Relaxed point defects in RbSn3As3 (Pnma)

Each is one defect in a periodic cell, named by the atoms that it adds and removes. Nearby atoms may have rearranged, and its site needn't be the most stable one. Unless it was free, the lattice is the bulk crystal's, which may come from another functional.

Sn in place of one As atom (As35Rb12Sn37, charge +1), relaxed in r2SCAN+rVV10:
84
Lattice="10.4027 0 0 0 12.3266 0 0 0 19.6169" pbc="T T T"
Rb 2.04 1.039 0.574
Rb 2.189 5.136 0.769
Rb 2.199 9.254 0.775
As 6.411 1.031 1.442
As 6.295 5.124 1.427
As 6.245 9.281 1.452
As 10.047 3.132 2.349
As 10.041 7.215 2.347
As 10.041 11.27 2.353
Sn 4.994 3.023 2.614
Sn 4.872 7.18 2.568
Sn 5.034 11.405 2.688
Sn 8.439 5.166 2.937
Sn 8.415 9.264 2.936
Sn 8.524 1.039 2.983
Sn 2.834 1.004 4.015
As 2.72 5.172 4.208
As 2.719 9.225 4.232
Sn 1.043 3.149 4.613
Sn 1.02 11.245 4.646
Sn 1.015 7.21 4.662
Sn 6.291 7.196 5.135
Sn 6.358 3.098 5.198
Sn 6.387 11.308 5.248
As 8.014 5.181 5.53
As 8.019 9.223 5.536
As 8.057 1.058 5.577
Sn 3.412 1.016 6.782
Sn 3.329 5.125 6.785
Sn 3.334 9.247 6.799
Sn 10.247 3.056 7.317
Sn 10.226 11.264 7.34
As 4.943 3.118 7.447
As 4.898 7.191 7.397
Sn 10.209 7.171 7.362
As 4.941 11.271 7.475
As 1.325 1.008 8.348
As 1.281 5.125 8.373
As 1.286 9.225 8.389
Rb 7.429 1.029 9.048
Rb 7.431 5.147 9.039
Rb 7.418 9.224 9.054
Rb 3.01 3.073 10.597
Rb 3.011 7.181 10.615
Rb 3.007 11.3 10.611
As 9.182 3.087 11.227
As 9.184 7.193 11.236
As 9.185 11.296 11.224
As 5.49 1.019 12.223
As 5.486 5.133 12.22
As 5.485 9.232 12.223
Sn 0.242 1.036 12.254
Sn 0.246 5.145 12.268
Sn 0.247 9.253 12.27
Sn 7.084 3.085 12.772
Sn 7.089 7.187 12.781
Sn 7.085 11.292 12.769
As 2.463 3.074 14.092
As 2.458 7.185 14.103
As 2.464 11.286 14.1
Sn 4.142 1.022 14.534
Sn 4.141 5.136 14.532
Sn 4.147 9.238 14.538
Sn 9.333 1.022 14.881
Sn 9.341 5.134 14.903
Sn 9.342 9.24 14.904
As 7.657 3.075 15.332
As 7.661 7.182 15.344
As 7.658 11.291 15.33
Sn 1.877 3.082 16.647
Sn 1.876 7.185 16.662
Sn 1.877 11.298 16.656
As 0.264 1.022 17.189
Sn 5.424 1.034 17.177
As 0.276 5.126 17.219
Sn 5.42 5.149 17.179
As 0.28 9.239 17.219
Sn 5.417 9.25 17.188
As 3.965 3.086 18.217
As 3.959 7.192 18.227
As 3.964 11.303 18.226
Rb 8.165 3.09 18.802
Rb 8.155 7.198 18.835
Rb 8.164 11.285 18.805

Sn in place of one As atom (As35Rb12Sn37, charge -1), relaxed in r2SCAN+rVV10:
84
Lattice="10.4027 0 0 0 12.3266 0 0 0 19.6169" pbc="T T T"
Rb 2.115 1.034 0.686
Rb 2.202 5.131 0.837
Rb 2.201 9.258 0.836
As 6.446 1.016 1.423
As 6.448 5.158 1.381
As 6.45 9.206 1.385
Sn 4.968 3.07 2.424
As 10.101 3.11 2.424
Sn 4.954 7.177 2.428
As 10.142 7.201 2.43
Sn 4.962 11.28 2.426
As 10.099 11.285 2.423
Sn 8.53 1.029 2.986
Sn 8.51 5.156 2.956
Sn 8.509 9.235 2.96
Sn 2.995 1.028 4.099
As 2.743 5.157 4.319
As 2.752 9.229 4.318
Sn 1.1 3.069 4.713
Sn 1.08 7.193 4.745
Sn 1.105 11.311 4.708
Sn 6.23 3.093 5.106
Sn 6.235 7.192 5.079
Sn 6.227 11.305 5.106
As 7.915 1.04 5.535
As 7.929 5.153 5.512
As 7.919 9.243 5.516
Sn 3.344 1.025 6.878
Sn 3.323 5.123 6.873
Sn 3.324 9.256 6.878
Sn 10.173 3.073 7.337
Sn 10.175 11.273 7.328
As 4.917 7.193 7.409
Sn 10.174 7.177 7.365
As 4.953 3.112 7.468
As 4.954 11.279 7.472
As 1.21 1.018 8.423
As 1.225 5.127 8.419
As 1.227 9.239 8.422
Rb 7.421 1.028 8.995
Rb 7.421 5.15 8.99
Rb 7.422 9.232 8.991
Rb 3.007 3.076 10.556
Rb 3.009 7.19 10.571
Rb 3.008 11.309 10.559
As 9.143 3.096 11.222
As 9.152 7.201 11.227
As 9.143 11.306 11.22
Sn 0.225 1.045 12.228
As 5.484 1.023 12.222
As 5.48 5.133 12.222
Sn 0.226 5.152 12.246
As 5.477 9.24 12.22
Sn 0.227 9.267 12.241
Sn 7.075 3.085 12.793
Sn 7.075 7.193 12.788
Sn 7.074 11.297 12.791
As 2.454 3.073 14.069
As 2.448 7.183 14.078
As 2.453 11.289 14.07
Sn 4.133 1.023 14.528
Sn 4.132 5.137 14.531
Sn 4.135 9.24 14.532
Sn 9.333 1.026 14.883
Sn 9.337 5.135 14.898
Sn 9.338 9.246 14.894
As 7.654 3.076 15.356
As 7.656 7.185 15.351
As 7.654 11.292 15.354
Sn 1.875 3.082 16.63
Sn 1.874 7.189 16.642
Sn 1.875 11.303 16.632
As 0.271 1.025 17.195
Sn 5.428 1.044 17.178
As 0.282 5.127 17.209
Sn 5.427 5.16 17.181
As 0.283 9.245 17.205
Sn 5.427 9.259 17.184
As 3.948 3.095 18.199
As 3.943 7.201 18.213
As 3.947 11.309 18.203
Rb 8.246 7.191 18.839
Rb 8.204 3.083 18.865
Rb 8.202 11.297 18.864

As in place of one Rb atom (As37Rb11Sn36, charge -2), loosely relaxed in r2SCAN+rVV10:
84
Lattice="10.4027 0 0 0 12.3266 0 0 0 19.6169" pbc="T T T"
As 2.544 0.252 0.227
Rb 2.16 4.893 0.762
Rb 2.116 9.225 0.767
As 6.419 0.975 1.363
As 6.442 5.072 1.378
As 6.436 9.208 1.379
Sn 4.899 2.986 2.346
As 10.089 3.042 2.374
Sn 4.951 7.13 2.37
As 10.094 7.16 2.398
Sn 4.907 11.271 2.391
As 10.089 11.285 2.359
Sn 8.489 0.994 2.947
Sn 8.503 5.09 2.961
Sn 8.504 9.238 2.964
As 2.729 1.009 4.168
As 2.723 9.236 4.246
As 2.722 5.128 4.255
Sn 1.048 3.049 4.663
Sn 1.039 7.175 4.696
Sn 1.034 11.293 4.655
Sn 6.207 3.066 5.035
Sn 6.22 7.171 5.047
Sn 6.227 11.281 5.065
As 7.904 1.026 5.509
As 7.896 5.124 5.516
As 7.9 9.22 5.523
Sn 3.29 1.015 6.749
Sn 3.296 5.112 6.82
Sn 3.303 9.239 6.81
Sn 10.154 3.046 7.311
Sn 10.15 7.167 7.342
Sn 10.15 11.28 7.312
As 4.888 3.062 7.376
As 4.888 7.178 7.376
As 4.883 11.305 7.387
As 1.233 1.009 8.341
As 1.214 5.11 8.375
As 1.22 9.238 8.364
Rb 7.382 1.045 8.995
Rb 7.373 5.14 8.998
Rb 7.35 9.259 9.012
Rb 2.897 3.059 10.639
Rb 2.945 7.204 10.601
Rb 2.908 11.344 10.63
As 9.136 3.122 11.192
As 9.093 7.232 11.228
As 9.124 11.346 11.177
As 5.476 1.058 12.199
As 5.423 5.18 12.176
Sn 0.172 9.295 12.224
Sn 0.124 1.074 12.316
Sn 0.165 5.189 12.265
As 5.415 9.285 12.267
Sn 7.067 3.135 12.771
Sn 7.006 7.231 12.795
Sn 7.082 11.344 12.793
As 2.434 7.216 14.12
As 2.409 3.093 14.174
As 2.412 11.34 14.152
Sn 4.121 1.063 14.508
Sn 4.115 5.15 14.523
Sn 4.11 9.279 14.61
Sn 9.306 5.151 14.927
Sn 9.337 9.307 14.883
Sn 9.503 1.085 15.106
As 7.654 3.088 15.32
As 7.696 11.373 15.319
As 7.651 7.251 15.353
Sn 1.853 7.166 16.673
Sn 1.853 11.337 16.725
Sn 1.939 2.989 16.794
Sn 5.548 1.176 17.065
Sn 5.517 5.216 17.099
As 0.295 5.089 17.226
As 0.267 9.241 17.21
Sn 5.444 9.177 17.298
As 0.82 0.944 18.169
As 4.15 3.183 18.195
As 3.928 7.155 18.249
As 4.046 11.49 18.181
Rb 8.287 3.015 18.794
Rb 8.261 11.327 18.777
Rb 8.27 7.139 18.861

As in place of one Rb atom (As37Rb11Sn36, charge -4), loosely relaxed in r2SCAN+rVV10:
84
Lattice="10.4027 0 0 0 12.3266 0 0 0 19.6169" pbc="T T T"
As 1.806 1.029 0.79
Rb 2.181 4.953 0.802
Rb 2.193 9.281 0.751
As 6.449 1.009 1.358
As 6.435 5.12 1.415
As 6.574 9.203 1.524
As 0.209 11.802 1.855
As 10.098 3.207 2.339
Sn 4.967 11.258 2.33
Sn 4.924 3.005 2.371
Sn 4.968 7.199 2.373
As 10.074 7.229 2.423
Sn 8.619 1.034 2.832
Sn 8.494 5.18 3.02
Sn 8.737 9.508 3.088
As 2.785 1.062 4.15
As 2.748 9.251 4.219
As 2.782 5.14 4.273
Sn 1.015 11.328 4.418
Sn 1.077 3.08 4.612
Sn 1.079 7.178 4.653
Sn 6.248 3.064 5.032
Sn 6.253 11.283 5.029
Sn 6.163 7.208 5.071
As 7.974 1.026 5.416
As 7.839 5.178 5.563
As 7.833 9.196 5.598
Sn 3.281 1.017 6.732
Sn 3.306 5.102 6.845
Sn 3.284 9.283 6.794
Sn 10.147 3.049 7.247
Sn 10.132 11.296 7.152
Sn 10.155 7.158 7.283
As 4.907 3.044 7.382
As 4.827 7.205 7.425
As 4.898 11.334 7.37
As 1.199 0.992 8.297
As 1.171 9.274 8.308
As 1.197 5.092 8.362
Rb 7.42 1.007 8.919
Rb 7.352 5.126 8.982
Rb 7.369 9.218 8.985
Rb 2.906 3.01 10.602
Rb 2.916 7.189 10.556
Rb 2.91 11.31 10.601
As 9.097 3.062 11.17
As 9.098 7.155 11.215
As 9.109 11.285 11.151
As 5.453 0.997 12.236
Sn 0.175 5.106 12.228
As 5.403 5.086 12.234
Sn 0.159 9.237 12.218
As 5.439 9.212 12.21
Sn 0.119 1.015 12.267
Sn 7.07 3.049 12.806
Sn 7.011 7.153 12.793
Sn 7.078 11.283 12.783
As 2.418 7.157 14.106
As 2.425 11.272 14.215
As 2.367 2.99 14.258
Sn 4.128 0.984 14.579
Sn 4.066 5.074 14.571
Sn 4.118 9.214 14.563
Sn 9.354 5.063 14.901
Sn 9.338 9.236 14.891
Sn 9.566 0.971 15.072
As 7.727 2.987 15.336
As 7.69 7.141 15.334
As 7.7 11.302 15.308
Sn 1.849 7.179 16.674
Sn 1.882 11.39 16.847
Sn 1.885 2.961 16.899
Sn 5.48 1.002 17.204
As 0.279 5.1 17.23
Sn 5.469 5.148 17.152
As 0.272 9.242 17.211
Sn 5.462 9.191 17.182
As 3.937 7.152 18.214
As 0.607 1.006 18.255
As 4.106 3.092 18.268
As 4.092 11.238 18.27
Rb 8.206 3.076 18.819
Rb 8.168 11.239 18.825
Rb 8.216 7.18 18.882

As in place of one Rb atom (As37Rb11Sn36, charge -1, atomic moments summing to 0.5 μB), loosely relaxed in r2SCAN+rVV10:
84
Lattice="10.4027 0 0 0 12.3266 0 0 0 19.6169" pbc="T T T"
Rb 2.158 5.005 0.797
Rb 2.162 9.416 0.762
As 6.397 1.008 1.375
As 6.425 5.1 1.384
As 6.422 9.23 1.374
Sn 4.9 3.032 2.395
As 10.095 3.062 2.366
Sn 4.937 7.163 2.378
As 10.106 7.191 2.391
Sn 4.912 11.297 2.407
As 10.088 11.31 2.357
Sn 8.489 1.018 2.935
Sn 8.509 5.114 2.947
Sn 8.501 9.255 2.943
As 2.72 1.02 4.17
As 2.714 9.242 4.247
As 2.716 5.135 4.263
Sn 1.04 3.059 4.664
Sn 1.035 7.185 4.698
Sn 1.032 11.303 4.656
Sn 6.222 3.082 5.05
Sn 6.221 7.185 5.04
Sn 6.231 11.292 5.058
As 7.911 1.032 5.497
As 7.904 5.144 5.504
As 7.906 9.235 5.501
Sn 3.286 1.02 6.746
Sn 3.294 5.122 6.824
Sn 3.296 9.25 6.809
Sn 10.151 3.052 7.309
Sn 10.145 7.17 7.338
Sn 10.149 11.286 7.304
As 4.883 3.067 7.373
As 4.887 7.191 7.366
As 4.884 11.313 7.374
As 1.226 1.012 8.335
As 1.207 5.115 8.375
As 1.21 9.241 8.363
Rb 7.389 1.035 8.99
Rb 7.376 5.12 9.005
Rb 7.374 9.261 8.995
Rb 2.882 3.045 10.623
Rb 2.949 7.195 10.583
Rb 2.898 11.331 10.613
As 9.084 7.208 11.248
As 9.121 11.337 11.229
As 9.128 3.081 11.252
As 5.468 1.038 12.208
As 5.412 5.135 12.22
As 5.426 9.251 12.234
Sn 0.16 5.169 12.283
Sn 0.159 9.272 12.255
Sn 0.128 1.045 12.383
Sn 7.057 3.099 12.821
Sn 6.994 7.192 12.804
Sn 7.061 11.317 12.814
As 2.402 7.167 14.11
As 2.419 11.289 14.14
As 2.398 3.071 14.166
Sn 4.102 1.032 14.496
Sn 4.1 9.212 14.548
Sn 4.107 5.135 14.566
Sn 9.294 5.12 14.95
Sn 9.303 9.28 14.916
Sn 9.465 1.021 15.169
As 7.653 3.049 15.381
As 7.612 7.207 15.381
As 7.639 11.335 15.358
Sn 1.84 7.172 16.667
Sn 1.926 11.278 16.709
Sn 1.932 3.053 16.757
Sn 5.581 1.101 17.014
Sn 5.54 9.036 17.134
As 0.28 5.099 17.247
Sn 5.472 5.182 17.188
As 0.269 9.246 17.22
As 0.761 0.97 17.917
As 3.921 7.179 18.241
As 4.11 11.395 18.184
As 4.041 2.972 18.318
Rb 8.281 3.014 18.841
Rb 8.227 11.318 18.812
Rb 8.307 7.151 18.921
As 2.908 0.773 19.547

As in place of one Rb atom (As37Rb11Sn36, charge +1, atomic moments summing to 0.6 μB), loosely relaxed in r2SCAN+rVV10:
84
Lattice="10.4027 0 0 0 12.3266 0 0 0 19.6169" pbc="T T T"
As 3.623 1.193 0.201
Rb 2.176 4.985 0.791
Rb 2.173 9.384 0.802
As 6.34 0.996 1.356
As 6.397 5.112 1.403
As 6.405 9.222 1.408
Sn 4.936 3.025 2.445
As 10.118 3.077 2.374
Sn 4.913 7.164 2.429
As 10.089 7.182 2.394
Sn 4.916 11.283 2.448
As 10.109 11.291 2.361
Sn 8.522 1.02 2.93
Sn 8.501 5.104 2.969
Sn 8.504 9.254 2.966
As 2.751 1.024 4.19
As 2.746 5.134 4.262
As 2.742 9.228 4.265
Sn 1.069 11.304 4.638
Sn 1.067 3.06 4.658
Sn 1.054 7.178 4.679
Sn 6.227 3.068 5.102
Sn 6.21 7.19 5.076
Sn 6.227 11.292 5.087
As 7.922 1.019 5.501
As 7.885 5.138 5.524
As 7.895 9.241 5.521
Sn 3.288 1.01 6.772
Sn 3.293 5.124 6.833
Sn 3.285 9.238 6.837
Sn 10.137 11.301 7.246
Sn 10.137 3.042 7.272
Sn 10.132 7.162 7.292
As 4.872 3.062 7.4
As 4.883 7.187 7.405
As 4.879 11.3 7.397
As 1.2 1.006 8.332
As 1.178 5.108 8.356
As 1.161 9.243 8.352
Rb 7.411 1.024 8.997
Rb 7.398 5.126 9.007
Rb 7.405 9.252 8.995
Rb 2.952 3.071 10.555
Rb 2.955 7.189 10.566
Rb 2.939 11.298 10.576
As 9.141 3.102 11.262
As 9.099 7.208 11.289
As 9.149 11.303 11.26
As 5.487 1.024 12.191
Sn 0.199 1.053 12.283
As 5.453 5.133 12.286
Sn 0.19 5.172 12.302
Sn 0.196 9.249 12.305
As 5.449 9.257 12.272
Sn 7.062 3.085 12.821
Sn 7.068 11.304 12.815
Sn 7.026 7.203 12.851
As 2.429 3.079 14.115
As 2.441 7.185 14.129
As 2.422 11.281 14.157
Sn 4.107 1.02 14.466
Sn 4.111 5.135 14.59
Sn 4.118 9.244 14.585
Sn 9.35 1.031 14.94
Sn 9.323 5.152 14.97
Sn 9.343 9.257 14.976
As 7.656 3.076 15.387
As 7.618 7.202 15.435
As 7.657 11.309 15.382
Sn 1.811 3.036 16.671
Sn 1.887 7.192 16.69
Sn 1.87 11.356 16.727
Sn 5.609 1.051 16.955
Sn 5.539 5.273 17.197
Sn 5.502 9.205 17.206
As 0.233 1.022 17.282
As 0.289 5.137 17.272
As 0.309 9.25 17.281
As 4.016 2.988 18.116
As 4.028 11.491 18.242
As 3.975 7.219 18.271
Rb 8.251 3.067 18.913
Rb 8.235 11.295 18.908
Rb 8.311 7.194 18.962

As in place of one Sn atom (As37Rb12Sn35, charge -1), relaxed in r2SCAN+rVV10:
84
Lattice="10.4027 0 0 0 12.3266 0 0 0 19.6169" pbc="T T T"
Rb 2.211 9.25 0.75
Rb 2.363 1.023 0.847
Rb 2.202 5.115 0.758
As 6.461 1.019 1.408
As 6.481 5.129 1.406
As 6.484 9.235 1.406
Sn 5.006 3.081 2.444
As 10.144 3.086 2.397
Sn 4.997 7.175 2.421
As 10.144 7.198 2.414
Sn 5.008 11.268 2.445
As 10.147 11.307 2.397
Sn 8.546 1.028 2.955
Sn 8.552 5.135 2.973
Sn 8.553 9.251 2.977
As 2.753 1.039 4.274
As 2.753 5.144 4.272
As 2.752 9.254 4.267
Sn 1.063 3.086 4.724
Sn 1.076 7.192 4.729
Sn 1.07 11.306 4.719
Sn 6.285 3.089 5.092
Sn 6.278 7.196 5.075
Sn 6.289 11.307 5.093
As 7.976 1.041 5.524
As 7.964 5.154 5.535
As 7.965 9.251 5.539
Sn 3.327 1.033 6.826
Sn 3.327 5.138 6.832
Sn 3.326 9.257 6.827
As 4.921 3.093 7.397
Sn 10.17 3.07 7.377
As 4.921 7.206 7.383
Sn 10.189 7.18 7.382
As 4.919 11.309 7.395
Sn 10.177 11.291 7.371
As 1.25 1.024 8.384
As 1.258 5.124 8.404
As 1.259 9.25 8.402
Rb 7.327 1.035 8.969
Rb 7.345 5.176 9.005
Rb 7.37 9.253 9.014
Rb 2.993 7.189 10.601
Rb 2.836 3.005 10.709
Rb 2.832 11.376 10.722
As 9.122 3.073 11.056
As 9.132 11.377 11.12
As 9.133 7.216 11.222
As 10.21 1.095 12.029
As 5.44 1.023 12.196
As 5.446 5.094 12.206
Sn 0.216 5.155 12.248
As 5.439 9.232 12.183
Sn 0.203 9.293 12.297
Sn 7.093 3.042 12.752
Sn 7.02 7.177 12.773
Sn 7.053 11.311 12.75
As 2.427 7.189 14.078
As 2.38 3.036 14.178
As 2.38 11.325 14.188
Sn 4.118 1.021 14.537
Sn 4.085 5.103 14.519
Sn 4.107 9.266 14.515
Sn 9.658 0.859 14.861
Sn 9.343 5.058 14.884
Sn 9.268 9.243 14.91
As 7.818 2.9 15.254
As 7.652 7.116 15.32
As 7.615 11.31 15.289
Sn 1.855 7.197 16.645
Sn 1.866 3.021 16.775
Sn 1.879 11.371 16.789
Sn 5.456 1.04 17.15
Sn 5.459 5.16 17.11
Sn 5.478 9.229 17.103
As 0.278 5.129 17.204
As 0.265 9.257 17.2
As 0.379 1.035 17.642
As 4.038 3.114 18.212
As 3.96 7.184 18.171
As 4.056 11.268 18.217
Rb 8.193 3.076 18.757
Rb 8.215 7.186 18.8
Rb 8.207 11.317 18.767

As in place of one Sn atom (As37Rb12Sn35, charge -3), relaxed in r2SCAN+rVV10:
84
Lattice="10.4027 0 0 0 12.3266 0 0 0 19.6169" pbc="T T T"
Rb 2.206 5.103 0.741
Rb 2.222 9.23 0.747
Rb 2.316 1.02 0.794
As 6.464 1.016 1.422
As 6.496 5.129 1.438
As 6.484 9.228 1.431
As 10.167 3.076 2.362
As 10.169 7.198 2.409
As 10.174 11.298 2.374
Sn 5.011 3.07 2.472
Sn 4.988 7.164 2.461
Sn 5.007 11.263 2.469
Sn 8.576 1.023 2.948
Sn 8.591 5.125 2.971
Sn 8.583 9.262 2.968
As 2.803 1.071 4.257
As 2.823 5.183 4.257
As 2.776 9.291 4.281
Sn 1.097 3.123 4.717
Sn 1.115 7.208 4.725
Sn 1.075 11.352 4.739
Sn 6.326 3.102 5.115
Sn 6.314 7.203 5.095
Sn 6.32 11.322 5.105
As 8.031 1.051 5.533
As 8.017 5.166 5.541
As 8.003 9.263 5.538
Sn 3.37 1.076 6.819
Sn 3.362 5.18 6.848
Sn 3.369 9.264 6.845
Sn 10.205 3.046 7.433
As 4.978 3.141 7.424
As 5.002 7.235 7.414
Sn 10.201 7.176 7.384
As 4.953 11.336 7.4
Sn 10.214 11.296 7.478
As 1.319 1.013 8.428
As 1.261 5.116 8.429
As 1.287 9.217 8.421
Rb 7.341 1.08 9.023
Rb 7.409 5.186 9.061
Rb 7.422 9.343 9.087
Rb 2.997 7.187 10.622
Rb 2.921 3.052 10.668
Rb 2.851 11.324 10.723
As 9.315 3.124 11.03
As 9.356 11.54 11.056
As 9.139 7.27 11.238
As 0.06 1.208 11.995
As 5.348 0.975 12.176
As 5.417 5.07 12.183
As 5.398 9.228 12.168
Sn 0.273 5.221 12.284
Sn 0.208 9.353 12.339
Sn 7.09 2.984 12.633
Sn 6.978 7.168 12.741
Sn 7.1 11.296 12.71
As 2.366 3.03 14.14
As 2.309 7.155 14.073
As 2.329 11.28 14.17
Sn 4.085 0.971 14.495
Sn 4.043 5.116 14.471
Sn 4.059 9.213 14.475
Sn 9.56 0.743 14.851
Sn 9.278 4.997 14.868
Sn 9.185 9.214 14.931
As 7.743 2.819 15.195
As 7.574 7.056 15.303
As 7.452 11.2 15.371
Sn 1.827 3.024 16.722
Sn 1.795 7.178 16.655
Sn 1.83 11.323 16.755
Sn 5.472 9.265 17.036
Sn 5.425 1.034 17.093
Sn 5.405 5.16 17.07
As 0.221 5.103 17.204
As 0.205 9.239 17.231
As 0.311 1.02 17.513
As 3.926 7.186 18.147
As 3.996 3.097 18.173
As 4.012 11.27 18.186
Rb 8.144 3.072 18.729
Rb 8.15 7.186 18.776
Rb 8.201 11.328 18.798

As in place of one Sn atom (As73Rb24Sn71, charge +1), relaxed in r2SCAN+rVV10:
168
Lattice="10.4027 -12.3266 0 10.4027 12.3266 0 0 0 19.6169" pbc="T T T"
Rb 12.609 -7.19 0.81
Rb 12.601 -3.086 0.808
Rb 2.204 1.024 0.816
Rb 12.598 1.025 0.807
Rb 12.602 5.137 0.807
Rb 12.609 9.239 0.81
As 6.436 -7.197 1.422
As 6.438 -3.087 1.421
As 16.838 -3.089 1.421
As 6.439 1.021 1.421
As 16.839 1.02 1.423
As 6.438 5.128 1.421
As 10.117 -9.249 2.415
As 10.114 -5.14 2.419
As 10.116 -1.03 2.415
As 10.116 3.076 2.415
As 10.114 7.186 2.418
As 10.118 11.294 2.414
Sn 4.966 -5.143 2.454
Sn 15.367 -5.146 2.454
Sn 4.967 -1.034 2.451
Sn 15.364 -1.036 2.453
Sn 4.966 3.073 2.452
Sn 15.364 3.075 2.453
Sn 8.519 -7.195 2.978
Sn 8.519 -3.083 2.979
Sn 8.519 1.023 2.979
Sn 18.923 1.022 2.977
Sn 8.519 5.129 2.979
Sn 8.518 9.24 2.977
As 13.137 -7.19 4.291
As 2.736 -3.083 4.291
As 13.135 -3.081 4.286
As 2.733 1.027 4.292
As 13.138 1.027 4.287
As 13.136 5.135 4.286
Sn 11.457 -9.243 4.729
Sn 11.456 -5.135 4.733
Sn 1.056 -1.03 4.729
Sn 11.456 -1.025 4.73
Sn 11.456 3.08 4.73
Sn 11.457 7.19 4.732
Sn 6.255 -5.141 5.093
Sn 6.255 -1.033 5.093
Sn 16.656 -1.034 5.091
Sn 6.254 3.076 5.093
Sn 16.656 3.078 5.091
Sn 6.255 7.185 5.093
As 7.935 -7.195 5.535
As 7.935 -3.087 5.537
As 7.934 1.022 5.536
As 18.337 1.023 5.532
As 7.934 5.131 5.536
As 7.935 9.24 5.534
Sn 13.718 -3.084 6.844
Sn 3.321 1.026 6.849
Sn 13.719 1.027 6.846
Sn 13.718 5.138 6.844
Sn 13.721 -7.192 6.85
Sn 3.32 -3.082 6.851
Sn 10.169 -9.242 7.367
As 4.917 -5.139 7.408
Sn 10.166 -5.135 7.372
As 15.319 -5.134 7.407
As 4.916 -1.029 7.41
Sn 10.164 -1.026 7.371
As 15.314 -1.03 7.406
As 4.915 3.081 7.41
Sn 10.164 3.083 7.371
As 15.314 3.084 7.406
Sn 10.166 7.193 7.371
Sn 10.168 11.298 7.365
As 11.638 -7.191 8.404
As 11.638 -3.081 8.401
As 1.23 1.026 8.393
As 11.638 1.028 8.401
As 11.637 5.138 8.401
As 11.638 9.248 8.404
Rb 7.433 -7.237 9.021
Rb 7.413 -3.097 9.022
Rb 17.832 -3.04 9.021
Rb 7.407 1.025 9.019
Rb 17.809 1.026 8.985
Rb 7.412 5.147 9.021
Rb 13.401 -5.141 10.576
Rb 2.938 -0.997 10.617
Rb 13.383 -1.03 10.588
Rb 2.933 3.048 10.618
Rb 13.382 3.083 10.588
Rb 13.399 7.193 10.576
As 9.166 -5.198 11.236
As 9.157 -1.042 11.222
As 9.156 3.088 11.221
As 9.165 7.247 11.235
As 9.216 -9.381 11.35
As 19.616 -0.895 11.352
As 5.488 -3.088 12.213
As 15.884 -3.084 12.213
As 5.484 1.024 12.215
Sn 10.63 1.023 12.247
As 15.863 1.025 12.234
As 5.487 5.137 12.214
As 15.886 5.133 12.213
Sn 10.632 5.15 12.247
Sn 10.68 -7.207 12.322
Sn 10.635 -3.103 12.25
Sn 10.681 9.259 12.318
As 10.367 -11.3 12.414
Sn 7.084 -5.14 12.787
Sn 7.082 -1.03 12.782
Sn 17.438 -1.029 12.813
Sn 7.082 3.077 12.782
Sn 17.44 3.077 12.811
Sn 7.084 7.188 12.788
As 12.865 -9.254 14.08
As 12.86 -5.138 14.076
As 2.464 -1.018 14.08
As 12.844 -1.03 14.085
As 12.844 3.082 14.084
As 12.861 7.192 14.075
Sn 14.54 -7.193 14.521
Sn 4.139 -3.079 14.521
Sn 14.532 -3.073 14.533
Sn 4.155 1.028 14.534
Sn 14.515 1.026 14.549
Sn 14.531 5.127 14.532
Sn 9.344 -7.167 14.924
Sn 9.338 -3.079 14.896
Sn 9.339 1.024 14.891
Sn 19.668 1.025 14.935
Sn 9.34 5.127 14.894
Sn 9.348 9.218 14.922
As 7.657 -1.028 15.344
As 7.657 3.077 15.344
As 7.65 -5.13 15.351
As 18.06 -1.052 15.355
As 18.059 3.1 15.354
As 7.654 7.18 15.351
Sn 12.281 -9.229 16.63
Sn 12.282 -5.132 16.64
Sn 1.879 -1.044 16.63
Sn 12.265 -1.03 16.647
Sn 12.266 3.082 16.646
Sn 12.281 7.187 16.64
As 10.692 -11.3 17.167
As 10.686 -7.186 17.228
Sn 5.424 -3.073 17.172
As 10.678 -3.089 17.209
Sn 15.825 -3.076 17.182
Sn 5.43 1.03 17.186
As 10.674 1.027 17.208
Sn 15.809 1.027 17.197
Sn 5.422 5.13 17.172
As 10.679 5.142 17.208
Sn 15.824 5.132 17.182
As 10.686 9.241 17.228
As 14.359 -5.135 18.2
As 3.941 -1.023 18.202
As 14.34 -1.033 18.21
As 3.939 3.079 18.203
As 14.34 3.088 18.209
As 14.359 7.192 18.198
Rb 8.193 -5.137 18.847
Rb 8.197 -1.027 18.846
Rb 8.197 3.076 18.845
Rb 8.192 7.184 18.847
Rb 8.195 -9.244 18.861
Rb 18.598 -1.036 18.861
